Relaxed surfaces of TaB (Cmcm)

Miller indices refer to the conventional cell with roughly a = 3.3 Å, b = 8.7 Å, c = 3.2 Å. A slab's termination, or an adsorbate's site, needn't be the most stable one. Unless it was free, the lattice is the bulk crystal's, which may come from another functional.

A (111) slab (8 B and 8 Ta atoms), relaxed in RPBE:
16
Lattice="4.5886 0 0 -1.1937 4.5266 0 0 0 22.3967" pbc="T T F"
B 3.009 4.33 7.529
Ta 1.89 0.44 7.691
B 1.934 2.932 7.949
Ta -0.381 2.269 8.144
B 0.732 3.746 9.713
Ta 3.042 4.443 9.874
Ta 1.94 1.694 10.291
B -0.35 2.424 10.495
B 3.109 3.146 11.901
Ta 0.82 3.876 12.106
Ta -0.283 1.128 12.523
B 2.028 1.824 12.683
Ta 3.141 3.301 14.252
B 0.825 2.639 14.448
Ta 2.064 0.604 14.706
B -0.249 1.24 14.867

A (111) slab with N added as an adsorbate (16 B, 1 N and 16 Ta atoms), relaxed in RPBE with the first 16 atoms held:
33
Lattice="3.395 4.5266 0 -5.7823 4.5266 0 0 0 22.3967" pbc="T T F"
B -1.58 4.33 6.279
B 3.009 4.33 6.279
Ta -3.893 4.967 6.441
Ta 0.696 4.967 6.441
B -2.655 2.932 6.699
B 1.934 2.932 6.699
Ta -0.381 2.269 6.894
Ta -1.575 6.796 6.894
B -3.857 3.746 8.463
B 0.732 3.746 8.463
Ta -1.547 4.443 8.624
Ta 3.042 4.443 8.624
Ta -3.842 6.221 9.041
Ta 0.746 6.221 9.041
B -0.35 2.424 9.245
B -1.543 6.951 9.245
B -1.476 3.146 10.641
B -2.662 7.653 10.652
Ta -3.78 3.864 10.866
Ta 0.848 3.877 10.875
Ta -0.272 1.154 11.249
Ta -1.463 5.63 11.246
B -3.764 6.337 11.438
B 0.823 6.36 11.469
B 0.918 2.66 12.999
Ta -1.42 3.345 12.98
B -0.273 7.025 12.99
Ta -2.563 7.687 13.046
Ta -3.751 5.093 13.448
Ta 1.002 5.114 13.491
B -1.37 5.646 13.593
B -0.227 1.602 13.813
N -0.122 0.256 14.297

A (111) slab with N added as an adsorbate (16 B, 1 N and 16 Ta atoms), relaxed in RPBE with the first 16 atoms held:
33
Lattice="3.395 4.5266 0 -5.7823 4.5266 0 0 0 22.3967" pbc="T T F"
B -1.58 4.33 6.279
B 3.009 4.33 6.279
Ta -3.893 4.967 6.441
Ta 0.696 4.967 6.441
B -2.655 2.932 6.699
B 1.934 2.932 6.699
Ta -0.381 2.269 6.894
Ta -1.575 6.796 6.894
B -3.857 3.746 8.463
B 0.732 3.746 8.463
Ta -1.547 4.443 8.624
Ta 3.042 4.443 8.624
Ta -3.842 6.221 9.041
Ta 0.746 6.221 9.041
B -0.35 2.424 9.245
B -1.543 6.951 9.245
B -1.473 3.152 10.643
B -2.671 7.664 10.676
Ta -3.769 3.867 10.836
Ta 0.83 3.882 10.843
Ta -0.275 1.129 11.257
Ta -1.481 5.648 11.281
B -3.754 6.372 11.49
B 0.807 6.365 11.454
B 0.865 2.561 12.94
B -0.231 7.093 12.931
Ta -1.379 3.254 12.99
Ta -2.591 7.811 13.119
Ta 0.933 5.087 13.411
Ta -3.679 5.108 13.48
B -0.21 1.165 13.601
B -1.304 5.707 13.77
N -2.446 6.281 14.531

A (111) slab (16 B and 16 Ta atoms), relaxed in RPBE with the first 16 atoms held:
32
Lattice="3.395 4.5266 0 -5.7823 4.5266 0 0 0 22.3967" pbc="T T F"
B -1.58 4.33 6.279
B 3.009 4.33 6.279
Ta -3.893 4.967 6.441
Ta 0.696 4.967 6.441
B -2.655 2.932 6.699
B 1.934 2.932 6.699
Ta -0.381 2.269 6.894
Ta -1.575 6.796 6.894
B -3.857 3.746 8.463
B 0.732 3.746 8.463
Ta -1.547 4.443 8.624
Ta 3.042 4.443 8.624
Ta -3.842 6.221 9.041
Ta 0.746 6.221 9.041
B -0.35 2.424 9.245
B -1.543 6.951 9.245
B -1.478 3.146 10.652
B -2.671 7.671 10.652
Ta -3.768 3.877 10.855
Ta 0.821 3.877 10.856
Ta -0.282 1.128 11.274
Ta -1.476 5.653 11.273
B -3.754 6.349 11.433
B 0.833 6.353 11.436
Ta -1.444 3.301 13.003
Ta -2.64 7.826 13.003
B 0.828 2.638 13.202
B -0.365 7.162 13.19
Ta -3.717 5.128 13.457
Ta 0.872 5.128 13.455
B -0.248 1.24 13.621
B -1.441 5.766 13.617

A (010) slab (4 B and 4 Ta atoms), relaxed in RPBE:
8
Lattice="3.1782 0 0 0 3.3098 0 0 0 21.8259" pbc="T T F"
Ta 0.795 0 7.479
B 2.384 1.655 8.221
B 0.795 1.655 9.202
Ta 2.384 0 9.963
Ta 0.795 1.655 11.863
B 2.384 0 12.624
B 0.795 0 13.605
Ta 2.384 1.655 14.347

A (010) slab with N added as an adsorbate (16 B, 1 N and 16 Ta atoms), relaxed in RPBE with the first 16 atoms held:
33
Lattice="0 6.6196 0 -6.3564 -3.3098 0 0 0 21.8259" pbc="T T F"
Ta -5.562 0 6.229
Ta -2.384 0 6.229
Ta -5.562 3.31 6.229
Ta -2.384 3.31 6.229
B -3.973 -1.655 6.971
B -3.973 1.655 6.971
B -0.795 1.655 6.971
B -0.795 4.965 6.971
B -5.562 -1.655 7.952
B -5.562 1.655 7.952
B -2.384 1.655 7.952
B -2.384 4.965 7.952
Ta -3.973 0 8.713
Ta -0.795 0 8.713
Ta -3.973 3.31 8.713
Ta -0.795 3.31 8.713
Ta -5.562 -1.61 10.583
Ta -5.562 1.61 10.583
Ta -2.384 1.655 10.617
Ta -2.384 4.964 10.617
B -0.809 0 11.278
B -3.958 3.31 11.278
B -3.965 0 11.414
B -0.803 3.31 11.415
B -5.562 3.31 12.16
B -5.562 0 12.389
B -2.379 0 12.4
B -2.389 3.31 12.401
Ta -4.033 -1.756 13.075
Ta -0.735 1.552 13.076
Ta -4.033 1.756 13.075
Ta -0.735 5.067 13.076
N -5.561 3.309 13.755

A (111) slab with H added as an adsorbate (16 B, 1 H and 16 Ta atoms), relaxed in RPBE with the first 16 atoms held:
33
Lattice="3.395 4.5266 0 -5.7823 4.5266 0 0 0 22.3967" pbc="T T F"
B -1.58 4.33 6.279
B 3.009 4.33 6.279
Ta -3.893 4.967 6.441
Ta 0.696 4.967 6.441
B -2.655 2.932 6.699
B 1.934 2.932 6.699
Ta -0.381 2.269 6.894
Ta -1.575 6.796 6.894
B -3.857 3.746 8.463
B 0.732 3.746 8.463
Ta -1.547 4.443 8.624
Ta 3.042 4.443 8.624
Ta -3.842 6.221 9.041
Ta 0.746 6.221 9.041
B -0.35 2.424 9.245
B -1.543 6.951 9.245
B -1.475 3.145 10.652
B -2.671 7.671 10.654
Ta -3.767 3.872 10.859
Ta 0.826 3.873 10.854
Ta -0.272 1.129 11.26
Ta -1.47 5.653 11.278
B -3.756 6.346 11.443
B 0.826 6.353 11.459
Ta -1.412 3.28 13.004
Ta -2.626 7.82 12.995
B 0.86 2.596 13.121
B -0.303 7.12 13.074
Ta -3.702 5.086 13.436
Ta 0.93 5.094 13.446
B -0.22 1.203 13.609
B -1.362 5.679 13.625
H -2.296 6.234 14.433

A (111) slab with H added as an adsorbate (16 B, 1 H and 16 Ta atoms), relaxed in RPBE with the first 16 atoms held:
33
Lattice="3.395 4.5266 0 -5.7823 4.5266 0 0 0 22.3967" pbc="T T F"
B -1.58 4.33 6.279
B 3.009 4.33 6.279
Ta -3.893 4.967 6.441
Ta 0.696 4.967 6.441
B -2.655 2.932 6.699
B 1.934 2.932 6.699
Ta -0.381 2.269 6.894
Ta -1.575 6.796 6.894
B -3.857 3.746 8.463
B 0.732 3.746 8.463
Ta -1.547 4.443 8.624
Ta 3.042 4.443 8.624
Ta -3.842 6.221 9.041
Ta 0.746 6.221 9.041
B -0.35 2.424 9.245
B -1.543 6.951 9.245
B -1.48 3.145 10.654
B -2.674 7.675 10.652
Ta -3.767 3.875 10.854
Ta 0.817 3.872 10.855
Ta -0.28 1.127 11.288
Ta -1.473 5.659 11.268
B -3.753 6.347 11.424
B 0.834 6.354 11.438
Ta -1.45 3.3 13.013
Ta -2.635 7.793 13.004
B -0.353 7.135 13.135
B 0.837 2.641 13.162
Ta -3.694 5.129 13.429
Ta 0.851 5.117 13.43
B -0.248 1.251 13.645
B -1.429 5.723 13.623
H -5.461 4.866 14.457

A (111) slab with H added as an adsorbate (16 B, 1 H and 16 Ta atoms), relaxed in RPBE with the first 16 atoms held:
33
Lattice="3.395 4.5266 0 -5.7823 4.5266 0 0 0 22.3967" pbc="T T F"
B -1.58 4.33 6.279
B 3.009 4.33 6.279
Ta -3.893 4.967 6.441
Ta 0.696 4.967 6.441
B -2.655 2.932 6.699
B 1.934 2.932 6.699
Ta -0.381 2.269 6.894
Ta -1.575 6.796 6.894
B -3.857 3.746 8.463
B 0.732 3.746 8.463
Ta -1.547 4.443 8.624
Ta 3.042 4.443 8.624
Ta -3.842 6.221 9.041
Ta 0.746 6.221 9.041
B -0.35 2.424 9.245
B -1.543 6.951 9.245
B -2.664 7.666 10.641
B -1.476 3.144 10.673
Ta -3.759 3.874 10.854
Ta 0.818 3.873 10.857
Ta -0.282 1.118 11.257
Ta -1.465 5.652 11.27
B -3.77 6.356 11.452
B 0.837 6.351 11.452
B 0.931 2.499 12.958
Ta -2.606 7.833 12.986
Ta -1.374 3.291 13.079
B -0.309 7.139 13.12
Ta -3.68 5.093 13.441
Ta 0.901 5.1 13.464
B -0.204 1.171 13.595
B -1.467 5.848 13.591
H -0.253 3.968 14.499

A (111) slab with H added as an adsorbate (16 B, 1 H and 16 Ta atoms), relaxed in RPBE with the first 16 atoms held:
33
Lattice="3.395 4.5266 0 -5.7823 4.5266 0 0 0 22.3967" pbc="T T F"
B -1.58 4.33 6.279
B 3.009 4.33 6.279
Ta -3.893 4.967 6.441
Ta 0.696 4.967 6.441
B -2.655 2.932 6.699
B 1.934 2.932 6.699
Ta -0.381 2.269 6.894
Ta -1.575 6.796 6.894
B -3.857 3.746 8.463
B 0.732 3.746 8.463
Ta -1.547 4.443 8.624
Ta 3.042 4.443 8.624
Ta -3.842 6.221 9.041
Ta 0.746 6.221 9.041
B -0.35 2.424 9.245
B -1.543 6.951 9.245
B -2.675 7.666 10.65
B -1.475 3.14 10.653
Ta -3.768 3.868 10.849
Ta 0.826 3.874 10.858
Ta -0.278 1.116 11.265
Ta -1.482 5.641 11.26
B -3.757 6.37 11.467
B 0.824 6.362 11.454
Ta -1.409 3.298 12.999
Ta -2.604 7.818 12.992
B 0.879 2.596 13.106
B -0.314 7.119 13.064
Ta 0.897 5.112 13.455
B -0.232 1.243 13.599
Ta -3.7 5.097 13.617
B -1.391 5.769 13.585
H -3.614 5.01 15.425

A (111) slab with OH added as an adsorbate (16 B, 1 H, 1 O and 16 Ta atoms), relaxed in RPBE with the first 16 atoms held:
34
Lattice="3.395 4.5266 0 -5.7823 4.5266 0 0 0 22.3967" pbc="T T F"
B -1.58 4.33 6.279
B 3.009 4.33 6.279
Ta -3.893 4.967 6.441
Ta 0.696 4.967 6.441
B -2.655 2.932 6.699
B 1.934 2.932 6.699
Ta -0.381 2.269 6.894
Ta -1.575 6.796 6.894
B -3.857 3.746 8.463
B 0.732 3.746 8.463
Ta -1.547 4.443 8.624
Ta 3.042 4.443 8.624
Ta -3.842 6.221 9.041
Ta 0.746 6.221 9.041
B -0.35 2.424 9.245
B -1.543 6.951 9.245
B -1.481 3.139 10.646
B -2.667 7.667 10.653
Ta 0.82 3.872 10.848
Ta -3.762 3.872 10.855
Ta -0.292 1.114 11.263
Ta -1.462 5.639 11.267
B -3.766 6.365 11.449
B 0.832 6.367 11.474
B 0.886 2.584 13.032
Ta -1.411 3.298 12.987
Ta -2.597 7.825 13.001
B -0.306 7.114 13.097
Ta -3.695 5.104 13.437
B -0.179 1.237 13.574
B -1.443 5.768 13.591
Ta 0.885 5.095 13.726
O 0.886 4.924 15.649
H 0.125 4.77 16.227

A (111) slab with OH added as an adsorbate (16 B, 1 H, 1 O and 16 Ta atoms), relaxed in RPBE with the first 16 atoms held:
34
Lattice="3.395 4.5266 0 -5.7823 4.5266 0 0 0 22.3967" pbc="T T F"
B -1.58 4.33 6.279
B 3.009 4.33 6.279
Ta -3.893 4.967 6.441
Ta 0.696 4.967 6.441
B -2.655 2.932 6.699
B 1.934 2.932 6.699
Ta -0.381 2.269 6.894
Ta -1.575 6.796 6.894
B -3.857 3.746 8.463
B 0.732 3.746 8.463
Ta -1.547 4.443 8.624
Ta 3.042 4.443 8.624
Ta -3.842 6.221 9.041
Ta 0.746 6.221 9.041
B -0.35 2.424 9.245
B -1.543 6.951 9.245
B -2.671 7.667 10.644
B -1.466 3.14 10.678
Ta -3.761 3.881 10.852
Ta 0.821 3.867 10.859
Ta -0.272 1.127 11.272
Ta -1.479 5.631 11.252
B -3.751 6.354 11.456
B 0.832 6.371 11.457
B -0.313 7.039 12.828
Ta -2.602 7.814 12.992
B 0.868 2.587 13.098
Ta -1.426 3.312 13.128
Ta 0.906 5.09 13.424
Ta -3.675 5.103 13.531
B -0.206 1.189 13.62
B -1.336 5.84 13.574
O -2.679 3.9 14.95
H -3.26 3.154 15.196

A (010) slab with H added as an adsorbate (16 B, 1 H and 16 Ta atoms), relaxed in RPBE with the first 16 atoms held:
33
Lattice="0 6.6196 0 -6.3564 -3.3098 0 0 0 21.8259" pbc="T T F"
Ta -5.562 0 6.229
Ta -2.384 0 6.229
Ta -5.562 3.31 6.229
Ta -2.384 3.31 6.229
B -3.973 -1.655 6.971
B -3.973 1.655 6.971
B -0.795 1.655 6.971
B -0.795 4.965 6.971
B -5.562 -1.655 7.952
B -5.562 1.655 7.952
B -2.384 1.655 7.952
B -2.384 4.965 7.952
Ta -3.973 0 8.713
Ta -0.795 0 8.713
Ta -3.973 3.31 8.713
Ta -0.795 3.31 8.713
Ta -5.562 -1.655 10.585
Ta -5.562 1.655 10.599
Ta -2.389 1.655 10.624
Ta -2.378 4.965 10.624
B -3.968 -0.01 11.377
B -0.8 0.01 11.377
B -3.968 3.32 11.377
B -0.8 3.299 11.377
B -5.562 0.018 12.301
B -5.562 3.291 12.301
B -2.384 0 12.393
B -2.384 3.31 12.393
Ta -4.086 -1.655 13.146
Ta -3.995 1.655 13.07
Ta -0.681 1.655 13.146
Ta -0.772 4.965 13.07
H -5.562 -1.655 14.456

A (010) slab with H added as an adsorbate (16 B, 1 H and 16 Ta atoms), relaxed in RPBE with the first 16 atoms held:
33
Lattice="0 6.6196 0 -6.3564 -3.3098 0 0 0 21.8259" pbc="T T F"
Ta -5.562 0 6.229
Ta -2.384 0 6.229
Ta -5.562 3.31 6.229
Ta -2.384 3.31 6.229
B -3.973 -1.655 6.971
B -3.973 1.655 6.971
B -0.795 1.655 6.971
B -0.795 4.965 6.971
B -5.562 -1.655 7.952
B -5.562 1.655 7.952
B -2.384 1.655 7.952
B -2.384 4.965 7.952
Ta -3.973 0 8.713
Ta -0.795 0 8.713
Ta -3.973 3.31 8.713
Ta -0.795 3.31 8.713
Ta -5.559 -1.655 10.604
Ta -5.555 1.655 10.615
Ta -2.39 1.655 10.615
Ta -2.387 4.965 10.604
B -0.795 0 11.349
B -0.795 3.31 11.349
B -3.973 -0.008 11.373
B -3.973 3.318 11.373
B -5.555 -0.006 12.351
B -2.39 -0.006 12.351
B -5.555 3.316 12.351
B -2.39 3.316 12.351
Ta -3.973 1.655 13.097
Ta -0.788 1.655 13.05
Ta -0.801 4.965 13.05
Ta -3.973 -1.655 13.19
H -3.973 -1.655 15.032

A (010) slab with OH added as an adsorbate (16 B, 1 H, 1 O and 16 Ta atoms), relaxed in RPBE with the first 16 atoms held:
34
Lattice="0 6.6196 0 -6.3564 -3.3098 0 0 0 21.8259" pbc="T T F"
Ta -5.562 0 6.229
Ta -2.384 0 6.229
Ta -5.562 3.31 6.229
Ta -2.384 3.31 6.229
B -3.973 -1.655 6.971
B -3.973 1.655 6.971
B -0.795 1.655 6.971
B -0.795 4.965 6.971
B -5.562 -1.655 7.952
B -5.562 1.655 7.952
B -2.384 1.655 7.952
B -2.384 4.965 7.952
Ta -3.973 0 8.713
Ta -0.795 0 8.713
Ta -3.973 3.31 8.713
Ta -0.795 3.31 8.713
Ta -5.562 -1.657 10.606
Ta -5.562 1.659 10.609
Ta -2.388 1.657 10.609
Ta -2.379 4.967 10.609
B -3.965 -0.007 11.36
B -0.804 0.01 11.374
B -3.963 3.32 11.374
B -0.803 3.303 11.36
B -5.562 0.027 12.315
B -5.562 3.283 12.339
B -2.384 -0.001 12.365
B -2.383 3.309 12.365
Ta -3.962 1.644 13.068
Ta -0.806 4.954 13.068
Ta -4.044 -1.643 13.153
Ta -0.723 1.667 13.153
O -5.562 -1.654 14.746
H -5.562 -0.794 15.208

A (010) slab with OH added as an adsorbate (16 B, 1 H, 1 O and 16 Ta atoms), relaxed in RPBE with the first 16 atoms held:
34
Lattice="0 6.6196 0 -6.3564 -3.3098 0 0 0 21.8259" pbc="T T F"
Ta -5.562 0 6.229
Ta -2.384 0 6.229
Ta -5.562 3.31 6.229
Ta -2.384 3.31 6.229
B -3.973 -1.655 6.971
B -3.973 1.655 6.971
B -0.795 1.655 6.971
B -0.795 4.965 6.971
B -5.562 -1.655 7.952
B -5.562 1.655 7.952
B -2.384 1.655 7.952
B -2.384 4.965 7.952
Ta -3.973 0 8.713
Ta -0.795 0 8.713
Ta -3.973 3.31 8.713
Ta -0.795 3.31 8.713
Ta -5.553 -1.655 10.614
Ta -5.554 1.655 10.609
Ta -2.393 1.655 10.613
Ta -2.39 4.965 10.61
B -0.795 -0.001 11.335
B -0.795 3.309 11.335
B -3.974 -0.01 11.377
B -3.974 3.32 11.379
B -5.554 -0.009 12.355
B -2.401 -0.011 12.363
B -5.554 3.317 12.355
B -2.4 3.319 12.364
Ta -0.811 1.653 13.027
Ta -0.785 4.964 13.028
Ta -3.98 1.654 13.091
Ta -3.982 -1.657 13.265
O -4.01 -1.68 15.196
H -4.645 -1.76 15.919

A (111) slab with H added as an adsorbate (24 B, 1 H and 24 Ta atoms), relaxed in RPBE with the first 24 atoms held:
49
Lattice="-5.7823 4.5266 0 -7.9836 -4.5266 0 0 0 22.3967" pbc="T T F"
B -9.564 -0.196 6.279
B -4.975 -0.196 6.279
B -0.386 -0.196 6.279
Ta -11.876 0.44 6.441
Ta -7.288 0.44 6.441
Ta -2.699 0.44 6.441
B -10.638 -1.595 6.699
B -6.049 -1.595 6.699
B -7.243 2.932 6.699
Ta -8.365 -2.258 6.894
Ta -9.558 2.269 6.894
Ta -4.97 2.269 6.894
B -11.84 -0.78 8.463
B -7.252 -0.78 8.463
B -2.663 -0.78 8.463
Ta -9.53 -0.084 8.624
Ta -4.942 -0.084 8.624
Ta -0.353 -0.084 8.624
Ta -6.044 -2.833 9.041
Ta -7.237 1.694 9.041
Ta -2.649 1.694 9.041
B -8.333 -2.102 9.245
B -3.745 -2.102 9.245
B -4.938 2.424 9.245
B -9.463 -1.379 10.654
B -4.874 -1.381 10.651
B -6.063 3.141 10.65
Ta -11.749 -0.652 10.855
Ta -7.163 -0.653 10.856
Ta -2.571 -0.655 10.857
Ta -8.263 -3.397 11.281
Ta -9.453 1.132 11.263
Ta -4.861 1.121 11.264
B -7.144 1.815 11.435
B -2.562 1.826 11.442
B -5.966 -2.696 11.462
Ta -9.421 -1.224 12.994
Ta -4.813 -1.236 12.999
Ta -6.016 3.278 13.003
B -7.1 -1.929 13.079
B -3.738 2.605 13.128
B -8.322 2.613 13.166
Ta -11.649 0.574 13.448
Ta -7.087 0.582 13.444
Ta -2.516 0.57 13.441
B -8.165 -3.363 13.63
B -9.398 1.215 13.616
B -4.817 1.213 13.609
H -9.084 -2.822 14.446

A (111) slab with H added as an adsorbate (24 B, 1 H and 24 Ta atoms), relaxed in RPBE with the first 24 atoms held:
49
Lattice="-5.7823 4.5266 0 -7.9836 -4.5266 0 0 0 22.3967" pbc="T T F"
B -9.564 -0.196 6.279
B -4.975 -0.196 6.279
B -0.386 -0.196 6.279
Ta -11.876 0.44 6.441
Ta -7.288 0.44 6.441
Ta -2.699 0.44 6.441
B -10.638 -1.595 6.699
B -6.049 -1.595 6.699
B -7.243 2.932 6.699
Ta -8.365 -2.258 6.894
Ta -9.558 2.269 6.894
Ta -4.97 2.269 6.894
B -11.84 -0.78 8.463
B -7.252 -0.78 8.463
B -2.663 -0.78 8.463
Ta -9.53 -0.084 8.624
Ta -4.942 -0.084 8.624
Ta -0.353 -0.084 8.624
Ta -6.044 -2.833 9.041
Ta -7.237 1.694 9.041
Ta -2.649 1.694 9.041
B -8.333 -2.102 9.245
B -3.745 -2.102 9.245
B -4.938 2.424 9.245
B -9.464 -1.381 10.653
B -4.875 -1.381 10.651
B -6.07 3.15 10.655
Ta -11.751 -0.651 10.853
Ta -7.166 -0.654 10.855
Ta -2.576 -0.653 10.854
Ta -8.263 -3.4 11.287
Ta -9.454 1.13 11.268
Ta -4.872 1.13 11.271
B -5.95 -2.706 11.427
B -7.148 1.822 11.43
B -2.561 1.828 11.44
Ta -9.429 -1.222 13.009
Ta -4.838 -1.229 13.002
Ta -6.03 3.272 13.008
B -3.746 2.611 13.136
B -7.143 -1.885 13.176
B -8.35 2.632 13.176
Ta -11.672 0.606 13.434
Ta -7.111 0.602 13.448
Ta -2.548 0.591 13.433
B -8.23 -3.273 13.641
B -9.413 1.219 13.618
B -4.828 1.214 13.625
H -7.661 -4.197 14.453

A (111) slab with H added as an adsorbate (24 B, 1 H and 24 Ta atoms), relaxed in RPBE with the first 24 atoms held:
49
Lattice="-5.7823 4.5266 0 -7.9836 -4.5266 0 0 0 22.3967" pbc="T T F"
B -9.564 -0.196 6.279
B -4.975 -0.196 6.279
B -0.386 -0.196 6.279
Ta -11.876 0.44 6.441
Ta -7.288 0.44 6.441
Ta -2.699 0.44 6.441
B -10.638 -1.595 6.699
B -6.049 -1.595 6.699
B -7.243 2.932 6.699
Ta -8.365 -2.258 6.894
Ta -9.558 2.269 6.894
Ta -4.97 2.269 6.894
B -11.84 -0.78 8.463
B -7.252 -0.78 8.463
B -2.663 -0.78 8.463
Ta -9.53 -0.084 8.624
Ta -4.942 -0.084 8.624
Ta -0.353 -0.084 8.624
Ta -6.044 -2.833 9.041
Ta -7.237 1.694 9.041
Ta -2.649 1.694 9.041
B -8.333 -2.102 9.245
B -3.745 -2.102 9.245
B -4.938 2.424 9.245
B -4.868 -1.385 10.644
B -6.067 3.141 10.65
B -9.457 -1.381 10.67
Ta -11.746 -0.654 10.855
Ta -7.164 -0.65 10.857
Ta -2.573 -0.653 10.854
Ta -8.264 -3.412 11.262
Ta -9.456 1.127 11.272
Ta -4.864 1.129 11.264
B -7.148 1.82 11.445
B -2.554 1.822 11.439
B -5.973 -2.689 11.455
B -7.054 -2.027 12.961
Ta -4.813 -1.206 12.99
Ta -6.012 3.295 13.002
Ta -9.362 -1.244 13.072
B -3.726 2.616 13.128
B -8.314 2.628 13.166
Ta -11.67 0.563 13.438
Ta -2.495 0.606 13.45
Ta -7.103 0.578 13.47
B -8.181 -3.356 13.61
B -4.823 1.221 13.604
B -9.465 1.338 13.598
H -8.261 -0.556 14.503

A (111) slab with H added as an adsorbate (24 B, 1 H and 24 Ta atoms), relaxed in RPBE with the first 24 atoms held:
49
Lattice="-5.7823 4.5266 0 -7.9836 -4.5266 0 0 0 22.3967" pbc="T T F"
B -9.564 -0.196 6.279
B -4.975 -0.196 6.279
B -0.386 -0.196 6.279
Ta -11.876 0.44 6.441
Ta -7.288 0.44 6.441
Ta -2.699 0.44 6.441
B -10.638 -1.595 6.699
B -6.049 -1.595 6.699
B -7.243 2.932 6.699
Ta -8.365 -2.258 6.894
Ta -9.558 2.269 6.894
Ta -4.97 2.269 6.894
B -11.84 -0.78 8.463
B -7.252 -0.78 8.463
B -2.663 -0.78 8.463
Ta -9.53 -0.084 8.624
Ta -4.942 -0.084 8.624
Ta -0.353 -0.084 8.624
Ta -6.044 -2.833 9.041
Ta -7.237 1.694 9.041
Ta -2.649 1.694 9.041
B -8.333 -2.102 9.245
B -3.745 -2.102 9.245
B -4.938 2.424 9.245
B -6.065 3.139 10.647
B -9.458 -1.383 10.655
B -4.872 -1.385 10.653
Ta -11.747 -0.654 10.847
Ta -7.158 -0.652 10.858
Ta -2.57 -0.65 10.853
Ta -8.26 -3.408 11.267
Ta -9.466 1.119 11.268
Ta -4.865 1.119 11.266
B -7.143 1.821 11.43
B -5.961 -2.683 11.467
B -2.567 1.836 11.451
Ta -9.402 -1.221 13
Ta -4.811 -1.229 13.003
Ta -6.018 3.292 12.988
B -7.111 -1.925 13.104
B -3.725 2.602 13.087
B -8.325 2.63 13.205
Ta -7.094 0.598 13.453
Ta -2.501 0.59 13.459
B -8.228 -3.274 13.6
Ta -11.695 0.569 13.62
B -9.384 1.241 13.603
B -4.81 1.233 13.6
H -11.625 0.459 15.429

A (001) slab (10 B and 10 Ta atoms), relaxed in r2SCAN:
20
Lattice="3.2786 0 0 1.6393 4.3416 0 0 0 29.0979" pbc="T T F"
Ta 1.639 3.145 7.537
B 1.639 0.428 7.556
Ta 3.279 1.279 8.979
B 3.279 3.806 9.071
B 1.639 0.527 10.611
Ta 1.639 3.09 10.609
Ta 3.279 1.26 12.177
B 3.279 3.831 12.196
B 1.639 0.522 13.76
Ta 1.639 3.083 13.764
Ta 3.279 1.259 15.334
B 3.279 3.819 15.338
B 1.639 0.51 16.902
Ta 1.639 3.082 16.921
Ta 3.279 1.251 18.489
B 3.279 3.815 18.487
B 1.639 0.535 20.027
Ta 1.639 3.062 20.119
B 3.279 3.914 21.542
Ta 3.279 1.197 21.561

A (150) slab (14 B and 14 Ta atoms), relaxed in r2SCAN:
28
Lattice="3.1551 0 0 0 9.2753 0 0 0 24.9451" pbc="T T F"
Ta 0.789 8.784 7.523
B 2.366 1.048 7.783
B 0.789 4.669 8.28
Ta 2.366 6.424 8.29
Ta 0.789 2.312 8.892
B 2.366 4.12 8.874
B 0.789 7.506 9.69
Ta 2.366 9.265 9.865
Ta 0.789 5.205 10.53
B 2.366 6.985 10.618
B 0.789 1.12 11.247
Ta 2.366 2.906 11.332
Ta 0.789 8.099 12.069
B 2.366 0.635 12.192
B 0.789 3.993 12.753
Ta 2.366 5.804 12.876
Ta 0.789 1.721 13.614
B 2.366 3.507 13.698
B 0.789 6.917 14.327
Ta 2.366 8.698 14.415
Ta 0.789 4.638 15.08
B 2.366 6.397 15.255
B 0.789 0.507 16.071
Ta 2.366 2.315 16.054
Ta 0.789 7.478 16.655
B 2.366 9.234 16.665
B 0.789 3.579 17.163
Ta 2.366 5.119 17.422
